Relaxed structures from a DFT study of an adlayer of PF3 on Mo/N-terminated β-Mo2N(001)

They can include metastable forms and reference structures, such as a clean host or a free molecule. Learned potentials proposed many of the starting structures, and made any amorphous part.

A slab (F3Mo72N36P), relaxed in rev-vdW-DF2 with the first 72 atoms held:
112
Lattice="12.0037 0 0 -3.0009 9.0027 0 0 0 27.5" pbc="T T F"
Mo 1.511 1.5 6
Mo 7.512 1.5 6
Mo -1.49 4.501 6
Mo 4.511 4.501 6
Mo 1.51 7.502 6
Mo 7.512 7.502 6
N 0.01 0 6.094
N 6.012 0 6.094
N 3.011 3.001 6.094
N 9.013 3.001 6.094
N 0.01 6.002 6.094
N 6.012 6.002 6.094
Mo 4.511 1.5 6.189
Mo 10.513 1.5 6.189
Mo 1.511 4.501 6.189
Mo 7.512 4.501 6.189
Mo -1.49 7.502 6.189
Mo 4.511 7.502 6.189
Mo 3.011 0 7.997
Mo 9.013 0 7.997
Mo 0.01 3.001 7.997
Mo 6.012 3.001 7.997
Mo 3.011 6.002 7.997
Mo 9.013 6.002 7.997
N 1.511 1.5 8.091
N 7.512 1.5 8.091
N -1.49 4.501 8.091
N 4.511 4.501 8.091
N 1.51 7.502 8.091
N 7.512 7.502 8.091
Mo 0.01 0 8.185
Mo 6.012 0 8.185
Mo 3.011 3.001 8.185
Mo 9.013 3.001 8.185
Mo 0.01 6.002 8.185
Mo 6.012 6.002 8.185
Mo 4.511 1.5 9.993
Mo 10.513 1.5 9.993
Mo 1.511 4.501 9.993
Mo 7.512 4.501 9.993
Mo -1.49 7.502 9.993
Mo 4.511 7.502 9.993
N 3.011 0 10.088
N 9.013 0 10.088
N 0.01 3.001 10.088
N 6.012 3.001 10.088
N 3.011 6.002 10.088
N 9.013 6.002 10.088
Mo 1.511 1.5 10.182
Mo 7.512 1.5 10.182
Mo -1.49 4.501 10.182
Mo 4.511 4.501 10.182
Mo 1.51 7.502 10.182
Mo 7.512 7.502 10.182
Mo 0.01 0 11.99
Mo 6.012 0 11.99
Mo 3.011 3.001 11.99
Mo 9.013 3.001 11.99
Mo 0.01 6.002 11.99
Mo 6.012 6.002 11.99
N 4.511 1.5 12.084
N 10.513 1.5 12.084
N 1.511 4.501 12.084
N 7.512 4.501 12.084
N -1.49 7.502 12.084
N 4.511 7.502 12.084
Mo 3.011 0 12.178
Mo 9.013 0 12.178
Mo 0.01 3.001 12.178
Mo 6.012 3.001 12.178
Mo 3.011 6.002 12.178
Mo 9.013 6.002 12.178
N 2.987 3.01 14.042
N -0.006 5.998 14.048
N 12.001 -0.001 14.058
N 9.022 2.972 14.06
Mo 4.517 4.508 14.128
N 6.014 5.989 14.055
Mo 1.516 7.487 14.084
N 3.002 8.997 14.086
Mo 7.519 1.444 14.192
Mo 1.5 1.509 14.162
Mo -1.462 4.484 14.157
Mo 1.462 4.473 14.245
Mo 7.502 4.475 14.244
Mo 4.463 7.467 14.215
Mo 7.486 7.504 14.163
Mo 4.497 1.531 14.258
Mo 10.536 1.523 14.26
Mo -1.487 7.53 14.268
Mo 3.02 0.001 15.956
Mo 0.013 3.002 15.975
Mo 2.983 3.016 16.032
Mo 6 3.022 15.972
Mo 8.99 3.084 16.05
Mo -0.04 5.999 16.047
Mo 9.032 5.988 15.966
Mo 3.044 6.073 16.033
Mo 0.041 0.007 16.053
Mo 5.976 6.084 16.083
Mo 9.028 0 16.169
Mo 6.093 0.074 16.176
N 1.456 7.518 16.177
N 1.508 1.518 16.344
N 7.548 1.617 16.313
N 4.517 4.456 16.252
N 7.613 7.469 16.283
N -1.47 4.487 16.356
P 4.479 7.441 17.438
F 5.378 0.636 17.92
F 9.695 0.582 17.931
F 4.517 7.582 19.047

A slab (F3Mo72N36P), relaxed in rev-vdW-DF2 with the first 72 atoms held:
112
Lattice="12.0037 0 0 -3.0009 9.0027 0 0 0 27.5" pbc="T T F"
Mo 1.511 1.5 6
Mo 7.512 1.5 6
Mo -1.49 4.501 6
Mo 4.511 4.501 6
Mo 1.51 7.502 6
Mo 7.512 7.502 6
N 0.01 0 6.094
N 6.012 0 6.094
N 3.011 3.001 6.094
N 9.013 3.001 6.094
N 0.01 6.002 6.094
N 6.012 6.002 6.094
Mo 4.511 1.5 6.189
Mo 10.513 1.5 6.189
Mo 1.511 4.501 6.189
Mo 7.512 4.501 6.189
Mo -1.49 7.502 6.189
Mo 4.511 7.502 6.189
Mo 3.011 0 7.997
Mo 9.013 0 7.997
Mo 0.01 3.001 7.997
Mo 6.012 3.001 7.997
Mo 3.011 6.002 7.997
Mo 9.013 6.002 7.997
N 1.511 1.5 8.091
N 7.512 1.5 8.091
N -1.49 4.501 8.091
N 4.511 4.501 8.091
N 1.51 7.502 8.091
N 7.512 7.502 8.091
Mo 0.01 0 8.185
Mo 6.012 0 8.185
Mo 3.011 3.001 8.185
Mo 9.013 3.001 8.185
Mo 0.01 6.002 8.185
Mo 6.012 6.002 8.185
Mo 4.511 1.5 9.993
Mo 10.513 1.5 9.993
Mo 1.511 4.501 9.993
Mo 7.512 4.501 9.993
Mo -1.49 7.502 9.993
Mo 4.511 7.502 9.993
N 3.011 0 10.088
N 9.013 0 10.088
N 0.01 3.001 10.088
N 6.012 3.001 10.088
N 3.011 6.002 10.088
N 9.013 6.002 10.088
Mo 1.511 1.5 10.182
Mo 7.512 1.5 10.182
Mo -1.49 4.501 10.182
Mo 4.511 4.501 10.182
Mo 1.51 7.502 10.182
Mo 7.512 7.502 10.182
Mo 0.01 0 11.99
Mo 6.012 0 11.99
Mo 3.011 3.001 11.99
Mo 9.013 3.001 11.99
Mo 0.01 6.002 11.99
Mo 6.012 6.002 11.99
N 4.511 1.5 12.084
N 10.513 1.5 12.084
N 1.511 4.501 12.084
N 7.512 4.501 12.084
N -1.49 7.502 12.084
N 4.511 7.502 12.084
Mo 3.011 0 12.178
Mo 9.013 0 12.178
Mo 0.01 3.001 12.178
Mo 6.012 3.001 12.178
Mo 3.011 6.002 12.178
Mo 9.013 6.002 12.178
N 0.012 0.005 14.059
N 6.011 0 14.064
Mo 1.532 1.477 14.136
N 3.009 3 14.059
N 9.015 3.002 14.058
Mo -1.5 4.512 14.146
N 0.009 5.997 14.058
N 6.012 6.002 14.064
Mo 7.514 1.499 14.164
Mo 10.467 1.462 14.245
Mo 1.552 4.543 14.245
Mo 4.512 4.499 14.165
Mo 1.517 7.494 14.161
Mo 7.51 7.508 14.16
Mo 4.505 1.497 14.264
Mo 7.515 4.505 14.264
Mo -1.49 7.504 14.262
Mo 4.511 7.502 14.27
Mo 9.005 0 15.981
Mo 0.008 2.997 16.039
Mo 6.01 3 15.983
Mo 3.019 5.999 15.982
Mo 9.002 6.017 15.986
Mo 0.02 8.989 15.986
Mo 5.999 0.012 16.062
Mo 11.993 -0.001 16.053
Mo 3.013 3.019 16.054
Mo 8.997 2.992 16.052
Mo 0.023 6.017 16.052
Mo 6.021 5.994 16.062
N 1.555 1.454 16.258
N 7.503 1.499 16.335
N 4.521 4.502 16.336
N 10.472 4.547 16.273
N 1.533 7.491 16.336
N 7.492 7.513 16.335
P -0.089 3.048 18.392
F 10.531 2.756 19.132
F 0.195 4.413 19.167
F 0.826 2.106 19.277

A slab (F6Mo72N36P2), relaxed in rev-vdW-DF2 with the first 72 atoms held:
116
Lattice="12.0037 0 0 -3.0009 9.0027 0 0 0 27.5" pbc="T T F"
Mo 1.511 1.5 6
Mo 7.512 1.5 6
Mo -1.49 4.501 6
Mo 4.511 4.501 6
Mo 1.51 7.502 6
Mo 7.512 7.502 6
N 0.01 0 6.094
N 6.012 0 6.094
N 3.011 3.001 6.094
N 9.013 3.001 6.094
N 0.01 6.002 6.094
N 6.012 6.002 6.094
Mo 4.511 1.5 6.189
Mo 10.513 1.5 6.189
Mo 1.511 4.501 6.189
Mo 7.512 4.501 6.189
Mo -1.49 7.502 6.189
Mo 4.511 7.502 6.189
Mo 3.011 0 7.997
Mo 9.013 0 7.997
Mo 0.01 3.001 7.997
Mo 6.012 3.001 7.997
Mo 3.011 6.002 7.997
Mo 9.013 6.002 7.997
N 1.511 1.5 8.091
N 7.512 1.5 8.091
N -1.49 4.501 8.091
N 4.511 4.501 8.091
N 1.51 7.502 8.091
N 7.512 7.502 8.091
Mo 0.01 0 8.185
Mo 6.012 0 8.185
Mo 3.011 3.001 8.185
Mo 9.013 3.001 8.185
Mo 0.01 6.002 8.185
Mo 6.012 6.002 8.185
Mo 4.511 1.5 9.993
Mo 10.513 1.5 9.993
Mo 1.511 4.501 9.993
Mo 7.512 4.501 9.993
Mo -1.49 7.502 9.993
Mo 4.511 7.502 9.993
N 3.011 0 10.088
N 9.013 0 10.088
N 0.01 3.001 10.088
N 6.012 3.001 10.088
N 3.011 6.002 10.088
N 9.013 6.002 10.088
Mo 1.511 1.5 10.182
Mo 7.512 1.5 10.182
Mo -1.49 4.501 10.182
Mo 4.511 4.501 10.182
Mo 1.51 7.502 10.182
Mo 7.512 7.502 10.182
Mo 0.01 0 11.99
Mo 6.012 0 11.99
Mo 3.011 3.001 11.99
Mo 9.013 3.001 11.99
Mo 0.01 6.002 11.99
Mo 6.012 6.002 11.99
N 4.511 1.5 12.084
N 10.513 1.5 12.084
N 1.511 4.501 12.084
N 7.512 4.501 12.084
N -1.49 7.502 12.084
N 4.511 7.502 12.084
Mo 3.011 0 12.178
Mo 9.013 0 12.178
Mo 0.01 3.001 12.178
Mo 6.012 3.001 12.178
Mo 3.011 6.002 12.178
Mo 9.013 6.002 12.178
N 3.012 3.016 14.04
N 9.014 3.016 14.04
N 0.017 6.019 14.038
N 6.019 6.018 14.038
N 0.023 0.015 14.083
N 6.025 0.016 14.083
Mo 1.51 1.513 14.086
Mo 7.511 1.513 14.086
Mo 4.481 4.495 14.139
Mo 10.482 4.495 14.139
Mo 4.562 1.532 14.211
Mo 10.564 1.532 14.211
Mo 1.555 4.545 14.223
Mo 7.558 4.545 14.223
Mo 1.519 7.54 14.155
Mo 7.521 7.54 14.155
Mo -1.503 7.464 14.264
Mo 4.499 7.464 14.263
Mo -0.016 2.935 16.028
Mo 5.985 2.935 16.028
Mo 0.024 5.927 16.018
Mo 6.025 5.927 16.018
Mo 3.027 5.988 15.967
Mo 9.029 5.988 15.967
Mo 3.025 0.019 16.148
Mo 9.026 0.019 16.148
Mo 3.096 2.946 16.068
Mo 9.098 2.945 16.068
N 1.491 1.487 16.162
N 7.492 1.487 16.162
Mo 2.84 8.919 16.199
Mo 8.842 8.919 16.199
N -1.506 4.546 16.292
N 4.496 4.546 16.292
N 1.467 7.351 16.26
N 7.469 7.351 16.26
P 4.56 1.619 17.46
P 10.562 1.618 17.46
F 3.214 8.361 18.002
F 9.215 8.36 18.003
F -0.293 8.508 17.966
F 5.71 8.508 17.967
F 4.489 1.444 19.045
F 10.494 1.441 19.046

A slab (F6Mo72N36P2), relaxed in rev-vdW-DF2 with the first 72 atoms held:
116
Lattice="12.0037 0 0 -3.0009 9.0027 0 0 0 27.5" pbc="T T F"
Mo 1.511 1.5 6
Mo 7.512 1.5 6
Mo -1.49 4.501 6
Mo 4.511 4.501 6
Mo 1.51 7.502 6
Mo 7.512 7.502 6
N 0.01 0 6.094
N 6.012 0 6.094
N 3.011 3.001 6.094
N 9.013 3.001 6.094
N 0.01 6.002 6.094
N 6.012 6.002 6.094
Mo 4.511 1.5 6.189
Mo 10.513 1.5 6.189
Mo 1.511 4.501 6.189
Mo 7.512 4.501 6.189
Mo -1.49 7.502 6.189
Mo 4.511 7.502 6.189
Mo 3.011 0 7.997
Mo 9.013 0 7.997
Mo 0.01 3.001 7.997
Mo 6.012 3.001 7.997
Mo 3.011 6.002 7.997
Mo 9.013 6.002 7.997
N 1.511 1.5 8.091
N 7.512 1.5 8.091
N -1.49 4.501 8.091
N 4.511 4.501 8.091
N 1.51 7.502 8.091
N 7.512 7.502 8.091
Mo 0.01 0 8.185
Mo 6.012 0 8.185
Mo 3.011 3.001 8.185
Mo 9.013 3.001 8.185
Mo 0.01 6.002 8.185
Mo 6.012 6.002 8.185
Mo 4.511 1.5 9.993
Mo 10.513 1.5 9.993
Mo 1.511 4.501 9.993
Mo 7.512 4.501 9.993
Mo -1.49 7.502 9.993
Mo 4.511 7.502 9.993
N 3.011 0 10.088
N 9.013 0 10.088
N 0.01 3.001 10.088
N 6.012 3.001 10.088
N 3.011 6.002 10.088
N 9.013 6.002 10.088
Mo 1.511 1.5 10.182
Mo 7.512 1.5 10.182
Mo -1.49 4.501 10.182
Mo 4.511 4.501 10.182
Mo 1.51 7.502 10.182
Mo 7.512 7.502 10.182
Mo 0.01 0 11.99
Mo 6.012 0 11.99
Mo 3.011 3.001 11.99
Mo 9.013 3.001 11.99
Mo 0.01 6.002 11.99
Mo 6.012 6.002 11.99
N 4.511 1.5 12.084
N 10.513 1.5 12.084
N 1.511 4.501 12.084
N 7.512 4.501 12.084
N -1.49 7.502 12.084
N 4.511 7.502 12.084
Mo 3.011 0 12.178
Mo 9.013 0 12.178
Mo 0.01 3.001 12.178
Mo 6.012 3.001 12.178
Mo 3.011 6.002 12.178
Mo 9.013 6.002 12.178
N 8.987 3.009 14.037
N 5.993 5.997 14.045
N 6.004 0.001 14.052
Mo 7.52 1.49 14.143
N 3.021 2.975 14.053
Mo -1.49 4.515 14.136
Mo 4.521 4.498 14.142
N 0.014 5.99 14.059
Mo 7.529 7.489 14.115
N -2.999 9 14.082
Mo 1.521 1.447 14.181
Mo 1.504 4.476 14.245
Mo 7.514 4.522 14.23
Mo -1.532 7.475 14.216
Mo 1.484 7.508 14.164
Mo 4.495 1.488 14.25
Mo 10.495 1.532 14.255
Mo 4.514 7.528 14.267
Mo 6.018 0.014 16.047
Mo 0.002 3.021 15.972
Mo 6.004 2.989 16.019
Mo 8.999 3.036 16.024
Mo 2.995 3.062 16.045
Mo 3.019 5.995 15.974
Mo 5.982 6.016 16.038
Mo 9.057 6.074 16.031
Mo 6.032 9.002 15.964
Mo -0.028 6.082 16.09
Mo 0.057 0.048 16.181
Mo 3.018 0 16.159
N 7.468 7.507 16.218
N 7.554 1.483 16.275
N 1.528 1.606 16.292
N -1.478 4.462 16.263
N 4.507 4.53 16.289
N 1.597 7.479 16.288
P -1.524 7.441 17.452
F 11.379 0.636 17.927
F 3.613 0.566 17.95
P 5.898 2.85 18.411
F 6.235 1.47 19.099
F 4.526 3.182 19.117
F -1.465 7.612 19.056
F 6.818 3.755 19.329

A slab (F6Mo72N36P2), relaxed in rev-vdW-DF2 with the first 72 atoms held:
116
Lattice="12.0037 0 0 -3.0009 9.0027 0 0 0 27.5" pbc="T T F"
Mo 1.511 1.5 6
Mo 7.512 1.5 6
Mo -1.49 4.501 6
Mo 4.511 4.501 6
Mo 1.51 7.502 6
Mo 7.512 7.502 6
N 0.01 0 6.094
N 6.012 0 6.094
N 3.011 3.001 6.094
N 9.013 3.001 6.094
N 0.01 6.002 6.094
N 6.012 6.002 6.094
Mo 4.511 1.5 6.189
Mo 10.513 1.5 6.189
Mo 1.511 4.501 6.189
Mo 7.512 4.501 6.189
Mo -1.49 7.502 6.189
Mo 4.511 7.502 6.189
Mo 3.011 0 7.997
Mo 9.013 0 7.997
Mo 0.01 3.001 7.997
Mo 6.012 3.001 7.997
Mo 3.011 6.002 7.997
Mo 9.013 6.002 7.997
N 1.511 1.5 8.091
N 7.512 1.5 8.091
N -1.49 4.501 8.091
N 4.511 4.501 8.091
N 1.51 7.502 8.091
N 7.512 7.502 8.091
Mo 0.01 0 8.185
Mo 6.012 0 8.185
Mo 3.011 3.001 8.185
Mo 9.013 3.001 8.185
Mo 0.01 6.002 8.185
Mo 6.012 6.002 8.185
Mo 4.511 1.5 9.993
Mo 10.513 1.5 9.993
Mo 1.511 4.501 9.993
Mo 7.512 4.501 9.993
Mo -1.49 7.502 9.993
Mo 4.511 7.502 9.993
N 3.011 0 10.088
N 9.013 0 10.088
N 0.01 3.001 10.088
N 6.012 3.001 10.088
N 3.011 6.002 10.088
N 9.013 6.002 10.088
Mo 1.511 1.5 10.182
Mo 7.512 1.5 10.182
Mo -1.49 4.501 10.182
Mo 4.511 4.501 10.182
Mo 1.51 7.502 10.182
Mo 7.512 7.502 10.182
Mo 0.01 0 11.99
Mo 6.012 0 11.99
Mo 3.011 3.001 11.99
Mo 9.013 3.001 11.99
Mo 0.01 6.002 11.99
Mo 6.012 6.002 11.99
N 4.511 1.5 12.084
N 10.513 1.5 12.084
N 1.511 4.501 12.084
N 7.512 4.501 12.084
N -1.49 7.502 12.084
N 4.511 7.502 12.084
Mo 3.011 0 12.178
Mo 9.013 0 12.178
Mo 0.01 3.001 12.178
Mo 6.012 3.001 12.178
Mo 3.011 6.002 12.178
Mo 9.013 6.002 12.178
Mo 7.5 1.514 13.951
N -2.967 8.976 14.047
N 6.005 0.016 14.092
N 3.001 3.013 14.059
N 9.015 2.985 14.097
Mo 4.503 4.506 14.114
N -0.012 6.02 14.069
N 6.016 5.994 14.056
Mo 1.556 1.486 14.168
Mo 4.515 1.493 14.199
Mo 1.511 4.511 14.239
Mo 7.528 4.495 14.201
Mo 10.448 4.507 14.201
Mo 4.533 7.495 14.216
Mo 7.529 7.457 14.169
Mo 1.487 7.574 14.193
Mo 10.53 1.457 14.253
Mo -1.491 7.495 14.282
Mo 8.987 0.04 15.919
Mo 11.978 0.014 16.036
N 7.542 1.458 15.999
Mo 0.029 2.996 15.958
Mo 3.016 5.984 15.952
Mo 3.061 2.895 16.079
Mo 6.043 2.971 16.052
Mo 0.1 5.916 16.05
Mo 6.143 5.949 16.07
Mo 3.012 0.006 16.174
Mo 9.106 3.107 16.168
N 4.435 4.592 16.205
Mo 9.02 5.996 16.172
Mo 2.887 8.901 16.16
N 1.437 1.515 16.303
N 1.464 7.398 16.344
N 7.492 7.573 16.3
N -1.371 4.521 16.352
P 4.614 1.607 17.429
P 7.412 4.391 17.436
F 9.575 2.233 17.863
F 3.726 8.413 17.863
F 9.486 6.512 17.973
F -0.513 8.534 17.973
F 4.572 1.502 19.029
F 7.533 4.426 19.035

A slab (F6Mo72N36P2), relaxed in rev-vdW-DF2 with the first 72 atoms held:
116
Lattice="12.0037 0 0 -3.0009 9.0027 0 0 0 27.5" pbc="T T F"
Mo 1.511 1.5 6
Mo 7.512 1.5 6
Mo -1.49 4.501 6
Mo 4.511 4.501 6
Mo 1.51 7.502 6
Mo 7.512 7.502 6
N 0.01 0 6.094
N 6.012 0 6.094
N 3.011 3.001 6.094
N 9.013 3.001 6.094
N 0.01 6.002 6.094
N 6.012 6.002 6.094
Mo 4.511 1.5 6.189
Mo 10.513 1.5 6.189
Mo 1.511 4.501 6.189
Mo 7.512 4.501 6.189
Mo -1.49 7.502 6.189
Mo 4.511 7.502 6.189
Mo 3.011 0 7.997
Mo 9.013 0 7.997
Mo 0.01 3.001 7.997
Mo 6.012 3.001 7.997
Mo 3.011 6.002 7.997
Mo 9.013 6.002 7.997
N 1.511 1.5 8.091
N 7.512 1.5 8.091
N -1.49 4.501 8.091
N 4.511 4.501 8.091
N 1.51 7.502 8.091
N 7.512 7.502 8.091
Mo 0.01 0 8.185
Mo 6.012 0 8.185
Mo 3.011 3.001 8.185
Mo 9.013 3.001 8.185
Mo 0.01 6.002 8.185
Mo 6.012 6.002 8.185
Mo 4.511 1.5 9.993
Mo 10.513 1.5 9.993
Mo 1.511 4.501 9.993
Mo 7.512 4.501 9.993
Mo -1.49 7.502 9.993
Mo 4.511 7.502 9.993
N 3.011 0 10.088
N 9.013 0 10.088
N 0.01 3.001 10.088
N 6.012 3.001 10.088
N 3.011 6.002 10.088
N 9.013 6.002 10.088
Mo 1.511 1.5 10.182
Mo 7.512 1.5 10.182
Mo -1.49 4.501 10.182
Mo 4.511 4.501 10.182
Mo 1.51 7.502 10.182
Mo 7.512 7.502 10.182
Mo 0.01 0 11.99
Mo 6.012 0 11.99
Mo 3.011 3.001 11.99
Mo 9.013 3.001 11.99
Mo 0.01 6.002 11.99
Mo 6.012 6.002 11.99
N 4.511 1.5 12.084
N 10.513 1.5 12.084
N 1.511 4.501 12.084
N 7.512 4.501 12.084
N -1.49 7.502 12.084
N 4.511 7.502 12.084
Mo 3.011 0 12.178
Mo 9.013 0 12.178
Mo 0.01 3.001 12.178
Mo 6.012 3.001 12.178
Mo 3.011 6.002 12.178
Mo 9.013 6.002 12.178
N -0.012 6.013 14.049
N 6.028 5.976 14.002
N 0.001 -0.001 14.055
N 6.008 0.001 14.073
Mo 1.512 1.517 14.144
N 3.002 3.012 14.055
N 9.008 2.993 14.058
Mo 4.524 4.495 14.14
Mo 1.505 7.528 14.124
Mo 4.491 1.472 14.222
Mo 7.476 1.496 14.17
Mo 1.524 4.527 14.243
Mo 10.493 4.518 14.162
Mo -1.529 7.466 14.241
Mo 7.504 7.467 14.158
Mo 10.508 1.492 14.27
Mo 7.545 4.512 14.273
Mo 4.534 7.475 14.258
Mo 0.039 0.014 16.041
Mo 3.049 0.034 16.034
Mo 0.016 3.017 15.966
Mo 0.016 5.945 16.042
Mo 3.027 6.028 15.966
Mo 9.035 6.002 15.983
Mo 6.025 8.996 15.973
Mo 3.044 2.932 16.081
Mo 9.059 3.009 16.052
Mo 6.037 6.048 16.099
Mo 6.005 -0.001 16.175
Mo 6.018 2.986 16.157
N 4.494 4.56 16.233
N 1.48 7.442 16.228
N 1.443 1.53 16.285
N 7.613 1.483 16.273
N 7.58 7.523 16.297
N -1.493 4.502 16.357
P 4.424 1.451 17.429
F 3.535 8.344 17.946
F 6.479 3.412 18.025
P 6.124 6.227 18.537
F 4.583 1.506 19.031
F 6.163 7.712 19.08
F 7.383 5.718 19.335
F 4.982 5.639 19.43

A slab (F6Mo72N36P2), relaxed in rev-vdW-DF2 with the first 72 atoms held:
116
Lattice="12.0037 0 0 -3.0009 9.0027 0 0 0 27.5" pbc="T T F"
Mo 1.511 1.5 6
Mo 7.512 1.5 6
Mo -1.49 4.501 6
Mo 4.511 4.501 6
Mo 1.51 7.502 6
Mo 7.512 7.502 6
N 0.01 0 6.094
N 6.012 0 6.094
N 3.011 3.001 6.094
N 9.013 3.001 6.094
N 0.01 6.002 6.094
N 6.012 6.002 6.094
Mo 4.511 1.5 6.189
Mo 10.513 1.5 6.189
Mo 1.511 4.501 6.189
Mo 7.512 4.501 6.189
Mo -1.49 7.502 6.189
Mo 4.511 7.502 6.189
Mo 3.011 0 7.997
Mo 9.013 0 7.997
Mo 0.01 3.001 7.997
Mo 6.012 3.001 7.997
Mo 3.011 6.002 7.997
Mo 9.013 6.002 7.997
N 1.511 1.5 8.091
N 7.512 1.5 8.091
N -1.49 4.501 8.091
N 4.511 4.501 8.091
N 1.51 7.502 8.091
N 7.512 7.502 8.091
Mo 0.01 0 8.185
Mo 6.012 0 8.185
Mo 3.011 3.001 8.185
Mo 9.013 3.001 8.185
Mo 0.01 6.002 8.185
Mo 6.012 6.002 8.185
Mo 4.511 1.5 9.993
Mo 10.513 1.5 9.993
Mo 1.511 4.501 9.993
Mo 7.512 4.501 9.993
Mo -1.49 7.502 9.993
Mo 4.511 7.502 9.993
N 3.011 0 10.088
N 9.013 0 10.088
N 0.01 3.001 10.088
N 6.012 3.001 10.088
N 3.011 6.002 10.088
N 9.013 6.002 10.088
Mo 1.511 1.5 10.182
Mo 7.512 1.5 10.182
Mo -1.49 4.501 10.182
Mo 4.511 4.501 10.182
Mo 1.51 7.502 10.182
Mo 7.512 7.502 10.182
Mo 0.01 0 11.99
Mo 6.012 0 11.99
Mo 3.011 3.001 11.99
Mo 9.013 3.001 11.99
Mo 0.01 6.002 11.99
Mo 6.012 6.002 11.99
N 4.511 1.5 12.084
N 10.513 1.5 12.084
N 1.511 4.501 12.084
N 7.512 4.501 12.084
N -1.49 7.502 12.084
N 4.511 7.502 12.084
Mo 3.011 0 12.178
Mo 9.013 0 12.178
Mo 0.01 3.001 12.178
Mo 6.012 3.001 12.178
Mo 3.011 6.002 12.178
Mo 9.013 6.002 12.178
Mo 7.513 1.496 14.022
Mo 7.511 7.507 14.023
N 5.992 0.018 14.054
N 2.989 3.026 14.061
N 9.026 2.983 14.087
N 0.032 5.977 14.061
N 5.998 6.019 14.086
N -2.971 8.984 14.054
Mo 1.459 1.515 14.173
Mo 4.52 1.536 14.238
Mo 10.519 1.502 14.196
Mo -1.472 4.439 14.194
Mo 7.513 4.502 14.209
Mo 4.492 4.564 14.194
Mo -1.5 7.467 14.238
Mo 1.562 7.488 14.173
Mo 4.505 7.501 14.197
Mo 1.51 4.501 14.288
Mo 6.046 2.988 15.935
Mo 8.979 6.014 15.936
Mo 3.01 0 15.956
Mo 9.013 0 16.039
Mo 3.082 2.921 16.047
Mo -0.06 6.081 16.047
Mo 0.03 0.125 16.076
N 7.46 1.554 16.073
N 7.566 7.448 16.075
Mo 2.99 8.878 16.076
Mo 0.011 3.006 16.175
Mo 9.142 3.049 16.178
Mo 3.009 5.996 16.175
Mo 5.883 5.954 16.178
N 1.599 1.491 16.325
N 4.481 4.401 16.323
N -1.46 4.602 16.323
N 1.422 7.512 16.325
P 10.443 1.353 17.431
P 4.581 7.65 17.43
F 8.445 3.479 17.929
F 6.577 5.523 17.93
F 0.511 3.483 17.977
F 2.51 5.52 17.976
F 10.464 1.469 19.028
F 4.558 7.535 19.026

A slab (F6Mo72N36P2), relaxed in rev-vdW-DF2 with the first 72 atoms held:
116
Lattice="12.0037 0 0 -3.0009 9.0027 0 0 0 27.5" pbc="T T F"
Mo 1.511 1.5 6
Mo 7.512 1.5 6
Mo -1.49 4.501 6
Mo 4.511 4.501 6
Mo 1.51 7.502 6
Mo 7.512 7.502 6
N 0.01 0 6.094
N 6.012 0 6.094
N 3.011 3.001 6.094
N 9.013 3.001 6.094
N 0.01 6.002 6.094
N 6.012 6.002 6.094
Mo 4.511 1.5 6.189
Mo 10.513 1.5 6.189
Mo 1.511 4.501 6.189
Mo 7.512 4.501 6.189
Mo -1.49 7.502 6.189
Mo 4.511 7.502 6.189
Mo 3.011 0 7.997
Mo 9.013 0 7.997
Mo 0.01 3.001 7.997
Mo 6.012 3.001 7.997
Mo 3.011 6.002 7.997
Mo 9.013 6.002 7.997
N 1.511 1.5 8.091
N 7.512 1.5 8.091
N -1.49 4.501 8.091
N 4.511 4.501 8.091
N 1.51 7.502 8.091
N 7.512 7.502 8.091
Mo 0.01 0 8.185
Mo 6.012 0 8.185
Mo 3.011 3.001 8.185
Mo 9.013 3.001 8.185
Mo 0.01 6.002 8.185
Mo 6.012 6.002 8.185
Mo 4.511 1.5 9.993
Mo 10.513 1.5 9.993
Mo 1.511 4.501 9.993
Mo 7.512 4.501 9.993
Mo -1.49 7.502 9.993
Mo 4.511 7.502 9.993
N 3.011 0 10.088
N 9.013 0 10.088
N 0.01 3.001 10.088
N 6.012 3.001 10.088
N 3.011 6.002 10.088
N 9.013 6.002 10.088
Mo 1.511 1.5 10.182
Mo 7.512 1.5 10.182
Mo -1.49 4.501 10.182
Mo 4.511 4.501 10.182
Mo 1.51 7.502 10.182
Mo 7.512 7.502 10.182
Mo 0.01 0 11.99
Mo 6.012 0 11.99
Mo 3.011 3.001 11.99
Mo 9.013 3.001 11.99
Mo 0.01 6.002 11.99
Mo 6.012 6.002 11.99
N 4.511 1.5 12.084
N 10.513 1.5 12.084
N 1.511 4.501 12.084
N 7.512 4.501 12.084
N -1.49 7.502 12.084
N 4.511 7.502 12.084
Mo 3.011 0 12.178
Mo 9.013 0 12.178
Mo 0.01 3.001 12.178
Mo 6.012 3.001 12.178
Mo 3.011 6.002 12.178
Mo 9.013 6.002 12.178
Mo 1.487 1.508 14.006
Mo 7.536 1.522 13.992
N 9.026 3.021 14.05
N 0.018 0.01 14.105
N 6.031 0.016 14.088
N 3.008 2.996 14.084
N 0.016 6.016 14.055
N 6.022 6.011 14.053
Mo 4.552 1.527 14.215
Mo 10.536 1.508 14.231
Mo 4.463 4.478 14.169
Mo 10.508 4.48 14.194
Mo 1.539 4.567 14.216
Mo 7.574 4.558 14.217
Mo 4.482 7.427 14.21
Mo 1.541 7.536 14.184
Mo 7.507 7.562 14.206
Mo -1.503 7.463 14.273
N 1.511 1.389 16.04
N 7.519 1.599 16.027
Mo 5.982 2.976 15.99
Mo 6.03 5.903 16.025
Mo 0.022 5.997 16.038
Mo 3.031 5.976 15.954
Mo 9.018 6.005 15.996
Mo 8.953 0.066 16.101
Mo 0.065 2.931 16.11
Mo 3.055 3.016 16.12
Mo 9.167 3.02 16.077
Mo 2.947 8.942 16.116
Mo 0.038 8.991 16.125
Mo 8.794 8.861 16.206
N 1.561 7.361 16.333
N 7.389 7.352 16.343
N -1.467 4.603 16.357
N 4.501 4.561 16.35
P 10.485 1.536 17.439
P 4.61 1.565 17.384
F 1.654 3.422 17.646
F 4.387 8.556 17.628
F -2.758 8.278 17.992
F -0.256 8.52 17.968
F 4.531 1.496 18.988
F 10.525 1.481 19.047
